Relaxed crystal structures

Bi2IrO6 (R-3), relaxed in r2SCAN:
{"group": "R-3", "cell": {"a": 5.783, "c": 12.29}, "sites": [["Ir", "3a", 0, 0, 0], ["Bi", "6c", 0, 0, 0.2986], ["O", "18f", 0.2679, 0.9563, 0.0799]]}

Bi8IrO15 (P1), relaxed in r2SCAN:
{"group": "P1", "cell": {"a": 6.459, "b": 6.899, "c": 10.101, "alpha": 91.62, "beta": 106.32, "gamma": 115.06}, "sites": [["Bi", "1a", 0, 0, 0], ["Bi", "1a", 0.0428, 0.2601, 0.642], ["Bi", "1a", 0.1915, 0.4857, 0.3076], ["Bi", "1a", 0.3985, 0.9435, 0.7024], ["Bi", "1a", 0.5364, 0.1811, 0.3448], ["Bi", "1a", 0.5892, 0.4372, 0.9551], ["Bi", "1a", 0.6752, 0.6126, 0.6229], ["Bi", "1a", 0.9397, 0.8654, 0.3591], ["Ir", "1a", 0.3148, 0.7183, 0.0106], ["O", "1a", 0.0127, 0.8826, 0.5913], ["O", "1a", 0.1389, 0.1615, 0.2646], ["O", "1a", 0.24, 0.4503, 0.0772], ["O", "1a", 0.2624, 0.4867, 0.5343], ["O", "1a", 0.3062, 0.8446, 0.1739], ["O", "1a", 0.3441, 0.5748, 0.8479], ["O", "1a", 0.3446, 0.9747, 0.9253], ["O", "1a", 0.3517, 0.975, 0.4642], ["O", "1a", 0.4767, 0.2813, 0.7463], ["O", "1a", 0.5632, 0.5913, 0.3891], ["O", "1a", 0.6587, 0.8003, 0.0774], ["O", "1a", 0.7727, 0.3822, 0.5568], ["O", "1a", 0.8078, 0.0436, 0.8112], ["O", "1a", 0.8326, 0.0908, 0.4196], ["O", "1a", 0.9419, 0.6529, 0.9294]]}

Bi8IrO15 (Cm), relaxed in r2SCAN:
{"group": "Cm", "cell": {"a": 7.059, "b": 11.072, "c": 9.696, "beta": 89.6}, "sites": [["Ir", "2a", 0.0058, 0, 0.001], ["Bi", "4b", 0.0001, 0.3014, 0.0031], ["Bi", "2a", 0.3235, 0, 0.332], ["Bi", "2a", 0.6661, 0, 0.6848], ["Bi", "4b", 0.3611, 0.3385, 0.3348], ["Bi", "4b", 0.6898, 0.3246, 0.659], ["O", "2a", 0.027, 0, 0.2042], ["O", "2a", 0.9876, 0, 0.8106], ["O", "4b", 0.1849, 0.1351, 0.989], ["O", "4b", 0.825, 0.1335, 0.0236], ["O", "4b", -0.0121, 0.3115, 0.2401], ["O", "4b", -0.0049, 0.3083, 0.7635], ["O", "4b", 0.6499, 0.3509, 0.4248], ["O", "4b", 0.3077, 0.3445, 0.5742], ["O", "2a", 0.4395, 0, 0.5411]]}

Bi6IrO12 (P-1), relaxed in r2SCAN:
{"group": "P-1", "cell": {"a": 5.57, "b": 6.78, "c": 8.369, "alpha": 76.25, "beta": 91.15, "gamma": 112.9}, "sites": [["Ir", "1a", 0, 0, 0], ["Bi", "2i", 0.2801, 0.6108, 0.1417], ["Bi", "2i", 0.5827, 0.1675, 0.293], ["Bi", "2i", 0.8406, 0.7176, 0.4169], ["O", "2i", 0.1207, 0.2951, 0.0275], ["O", "2i", 0.1988, 0.9106, 0.1781], ["O", "2i", 0.2864, 0.0892, 0.8318], ["O", "2i", 0.4632, 0.4704, 0.3447], ["O", "2i", 0.9656, 0.4405, 0.3337], ["O", "2i", 0.2858, 1.0263, 0.5068]]}

Bi6IrO12 (R3), relaxed in r2SCAN:
{"group": "R3", "cell": {"a": 7.774, "c": 18.367}, "sites": [["Ir", "3a", 0, 0, -0.0002], ["Bi", "9b", 0.4664, 1.0336, 0.0013], ["Bi", "9b", 0.3322, 0.1764, 0.1678], ["O", "9b", 0.2604, 0.1327, 0.0517], ["O", "9b", 0.7452, 0.854, 0.9483], ["O", "9b", 0.5301, 1.0756, 0.126], ["O", "9b", 0.458, -0.0726, 0.8681]]}

Bi2IrO6 (R3), relaxed in r2SCAN:
{"group": "R3", "cell": {"a": 5.582, "c": 15.008}, "sites": [["Ir", "3a", 0, 0, 0], ["Bi", "3a", 0, 0, 0.3117], ["Bi", "3a", 0, 0, 0.7968], ["O", "9b", 0.2806, 0.967, 0.0692], ["O", "9b", 0.7263, -0.0006, 0.9192]]}

Bi4IrO9 (R-3c), relaxed in r2SCAN:
{"group": "R-3c", "cell": {"a": 6.14, "c": 35.809}, "sites": [["Ir", "6b", 0, 0, 0], ["Bi", "12c", 0, 0, 0.0854], ["Bi", "12c", 0, 0, 0.2959], ["O", "36f", 0.2292, -0.0424, 0.0326], ["O", "18e", 0.2462, 0, 0.25]]}

Bi6IrO12 (R-3), relaxed in r2SCAN:
{"group": "R-3", "cell": {"a": 6.07, "c": 25.311}, "sites": [["Ir", "3a", 0, 0, 0], ["Bi", "6c", 0, 0, 0.1395], ["Bi", "6c", 0, 0, 0.2713], ["Bi", "6c", 0, 0, 0.4198], ["O", "18f", 0.2441, 0.9691, 0.0443], ["O", "18f", 0.4323, 0.3821, 0.1256]]}

Bi6IrO12 (R-3), relaxed in HSE06:
{"group": "R-3", "cell": {"a": 6.049, "c": 25.4}, "sites": [["Ir", "3a", 0, 0, 0], ["Bi", "6c", 0, 0, 0.1407], ["Bi", "6c", 0, 0, 0.2704], ["Bi", "6c", 0, 0, 0.4192], ["O", "18f", 0.2418, 0.967, 0.0437], ["O", "18f", 0.4336, 0.3832, 0.1255]]}

Bi4IrO9 (R3), relaxed in r2SCAN:
{"group": "R3", "cell": {"a": 5.852, "c": 19.874}, "sites": [["Ir", "3a", 0, 0, 0], ["Bi", "3a", 0, 0, 0.2019], ["Bi", "3a", 0, 0, 0.7845], ["Bi", "3a", 0, 0, 0.3994], ["Bi", "3a", 0, 0, 0.5756], ["O", "9b", 0.3119, 0.0636, 0.0545], ["O", "9b", 0.6959, 0.93, 0.9495], ["O", "9b", 0.0893, 0.6947, 0.1586]]}

Bi4IrO9 (P1), relaxed in r2SCAN:
{"group": "P1", "cell": {"a": 5.697, "b": 6.497, "c": 6.844, "alpha": 76.17, "beta": 118.5, "gamma": 110.82}, "sites": [["Ir", "1a", 0, 0, 0], ["Bi", "1a", 0.3973, 0.5953, 0.2088], ["Bi", "1a", 0.6334, 0.3804, 0.8352], ["Bi", "1a", 0.8078, 0.221, 0.4353], ["Bi", "1a", 0.163, 0.7994, 0.5322], ["O", "1a", 0.0325, 0.2881, 0.0742], ["O", "1a", 0.9598, 0.7171, 0.9355], ["O", "1a", 0.3379, 0.9699, 0.2821], ["O", "1a", 0.6595, 0.0354, 0.7451], ["O", "1a", 0.1782, 0.1276, 0.812], ["O", "1a", 0.8256, 0.8759, 0.2113], ["O", "1a", 0.7583, 0.4959, 0.5301], ["O", "1a", 0.2392, 0.5183, 0.4866], ["O", "1a", 0.6035, 0.4077, 0.1335]]}
